Relaxed structures from a DFT study of Si on Al's site in Al (Fm-3m)

They can include metastable forms and reference structures, such as a clean host or a free molecule. Learned potentials proposed many of the starting structures, and made any amorphous part.

A periodic cell (Al215Si), relaxed in r2SCAN:
216
Lattice="0 11.9864 11.9864 11.9864 0 11.9864 11.9864 11.9864 0" pbc="T T T"
Si 0 0 0
Al 1.986 1.986 0
Al 3.991 3.991 0
Al 5.993 5.993 0
Al 7.996 7.996 0
Al 10.001 10.001 0
Al 1.986 0 1.986
Al 0 1.986 1.986
Al 3.991 1.996 1.996
Al 1.996 3.991 1.996
Al 5.993 3.994 1.996
Al 3.994 5.993 1.996
Al 7.992 5.994 1.996
Al 5.994 7.992 1.996
Al 9.99 7.995 1.996
Al 7.995 9.99 1.996
Al 11.986 10.001 1.986
Al 10.001 11.986 1.986
Al 3.991 0 3.991
Al 1.996 1.996 3.991
Al 5.993 1.996 3.994
Al 0 3.991 3.991
Al 3.995 3.995 3.995
Al 7.991 3.995 3.995
Al 1.996 5.993 3.994
Al 5.993 5.993 3.995
Al 9.99 5.994 3.994
Al 3.995 7.991 3.995
Al 7.992 7.992 3.995
Al 11.986 7.996 3.991
Al 5.994 9.99 3.994
Al 9.99 9.99 3.991
Al 13.983 9.99 3.991
Al 7.996 11.986 3.991
Al 11.986 11.986 3.987
Al 9.99 13.983 3.991
Al 5.993 0 5.993
Al 3.994 1.996 5.993
Al 7.992 1.996 5.994
Al 1.996 3.994 5.993
Al 5.993 3.995 5.993
Al 9.99 3.994 5.994
Al 0 5.993 5.993
Al 3.995 5.993 5.993
Al 7.992 5.993 5.993
Al 11.986 5.993 5.993
Al 1.996 7.992 5.994
Al 5.993 7.992 5.993
Al 9.99 7.992 5.993
Al 13.983 7.992 5.993
Al 3.994 9.99 5.994
Al 7.992 9.99 5.993
Al 11.986 9.989 5.99
Al 15.981 9.99 5.993
Al 5.993 11.986 5.993
Al 9.989 11.986 5.99
Al 13.984 11.986 5.99
Al 7.992 13.983 5.993
Al 11.986 13.984 5.99
Al 9.99 15.981 5.993
Al 7.996 0 7.996
Al 5.994 1.996 7.992
Al 9.99 1.996 7.995
Al 3.995 3.995 7.991
Al 7.992 3.995 7.992
Al 11.986 3.991 7.996
Al 1.996 5.994 7.992
Al 5.993 5.993 7.992
Al 9.99 5.993 7.992
Al 13.983 5.993 7.992
Al 0 7.996 7.996
Al 3.995 7.992 7.992
Al 7.991 7.991 7.991
Al 11.986 7.991 7.991
Al 15.981 7.991 7.991
Al 1.996 9.99 7.995
Al 5.993 9.99 7.992
Al 9.989 9.989 7.991
Al 13.984 9.989 7.991
Al 17.98 9.99 7.992
Al 3.991 11.986 7.996
Al 7.991 11.986 7.991
Al 11.986 11.986 7.989
Al 15.982 11.986 7.991
Al 5.993 13.983 7.992
Al 9.989 13.984 7.991
Al 13.984 13.984 7.991
Al 7.991 15.981 7.991
Al 11.986 15.982 7.991
Al 9.99 17.98 7.992
Al 10.001 0 10.001
Al 7.995 1.996 9.99
Al 11.986 1.986 10.001
Al 5.994 3.994 9.99
Al 9.99 3.991 9.99
Al 13.983 3.991 9.99
Al 3.994 5.994 9.99
Al 7.992 5.993 9.99
Al 11.986 5.99 9.989
Al 15.981 5.993 9.99
Al 1.996 7.995 9.99
Al 5.993 7.992 9.99
Al 9.989 7.991 9.989
Al 13.984 7.991 9.989
Al 17.98 7.992 9.99
Al 0 10.001 10.001
Al 3.991 9.99 9.99
Al 7.991 9.989 9.989
Al 11.986 9.988 9.988
Al 15.982 9.989 9.989
Al 19.981 9.99 9.99
Al 1.986 11.986 10.001
Al 5.99 11.986 9.989
Al 9.988 11.986 9.988
Al 13.985 11.986 9.988
Al 17.982 11.986 9.989
Al 3.991 13.983 9.99
Al 7.991 13.984 9.989
Al 11.986 13.985 9.988
Al 15.982 13.984 9.989
Al 5.993 15.981 9.99
Al 9.989 15.982 9.989
Al 13.984 15.982 9.989
Al 7.992 17.98 9.99
Al 11.986 17.982 9.989
Al 9.99 19.981 9.99
Al 10.001 1.986 11.986
Al 7.996 3.991 11.986
Al 11.986 3.987 11.986
Al 5.993 5.993 11.986
Al 9.989 5.99 11.986
Al 13.984 5.99 11.986
Al 3.991 7.996 11.986
Al 7.991 7.991 11.986
Al 11.986 7.989 11.986
Al 15.982 7.991 11.986
Al 1.986 10.001 11.986
Al 5.99 9.989 11.986
Al 9.988 9.988 11.986
Al 13.985 9.988 11.986
Al 17.982 9.989 11.986
Al 3.987 11.986 11.986
Al 7.989 11.986 11.986
Al 11.986 11.986 11.986
Al 15.984 11.986 11.986
Al 19.985 11.986 11.986
Al 5.99 13.984 11.986
Al 9.988 13.985 11.986
Al 13.985 13.985 11.986
Al 17.982 13.984 11.986
Al 7.991 15.982 11.986
Al 11.986 15.984 11.986
Al 15.982 15.982 11.986
Al 9.989 17.982 11.986
Al 13.984 17.982 11.986
Al 11.986 19.985 11.986
Al 9.99 3.991 13.983
Al 7.992 5.993 13.983
Al 11.986 5.99 13.984
Al 5.993 7.992 13.983
Al 9.989 7.991 13.984
Al 13.984 7.991 13.984
Al 3.991 9.99 13.983
Al 7.991 9.989 13.984
Al 11.986 9.988 13.985
Al 15.982 9.989 13.984
Al 5.99 11.986 13.984
Al 9.988 11.986 13.985
Al 13.985 11.986 13.985
Al 17.982 11.986 13.984
Al 7.991 13.984 13.984
Al 11.986 13.985 13.985
Al 15.982 13.984 13.984
Al 19.981 13.983 13.983
Al 9.989 15.982 13.984
Al 13.984 15.982 13.984
Al 17.98 15.981 13.983
Al 11.986 17.982 13.984
Al 15.981 17.98 13.983
Al 13.983 19.981 13.983
Al 9.99 5.993 15.981
Al 7.991 7.991 15.981
Al 11.986 7.991 15.982
Al 5.993 9.99 15.981
Al 9.989 9.989 15.982
Al 13.984 9.989 15.982
Al 7.991 11.986 15.982
Al 11.986 11.986 15.984
Al 15.982 11.986 15.982
Al 9.989 13.984 15.982
Al 13.984 13.984 15.982
Al 17.98 13.983 15.981
Al 11.986 15.982 15.982
Al 15.981 15.981 15.981
Al 19.978 15.981 15.981
Al 13.983 17.98 15.981
Al 17.98 17.98 15.981
Al 15.981 19.978 15.981
Al 9.99 7.992 17.98
Al 7.992 9.99 17.98
Al 11.986 9.989 17.982
Al 9.989 11.986 17.982
Al 13.984 11.986 17.982
Al 11.986 13.984 17.982
Al 15.981 13.983 17.98
Al 13.983 15.981 17.98
Al 17.98 15.981 17.98
Al 15.981 17.98 17.98
Al 19.978 17.98 17.98
Al 17.98 19.978 17.98
Al 9.99 9.99 19.981
Al 11.986 11.986 19.985
Al 13.983 13.983 19.981
Al 15.981 15.981 19.978
Al 17.98 17.98 19.978
Al 19.978 19.978 19.978
